Relaxed crystal structures

ScNbO4 (Cmmm), relaxed in r2SCAN:
{"group": "Cmmm", "cell": {"a": 6.849, "b": 6.654, "c": 3.125}, "sites": [["Nb", "2a", 0, 0, 0], ["Sc", "2c", 0.5, 0, 0.5], ["O", "4h", 0.1868, 0, 0.5], ["O", "4i", 0, 0.2934, 0]]}

ScNbO4 (Cmcm), relaxed in r2SCAN:
{"group": "Cmcm", "cell": {"a": 6.597, "b": 6.883, "c": 6.304}, "sites": [["Sc", "4a", 0, 0, 0], ["Nb", "4c", 0, 0.4683, 0.25], ["O", "8f", 0, 0.3121, 0.0015], ["O", "8g", 0.2066, 0.0057, 0.25]]}
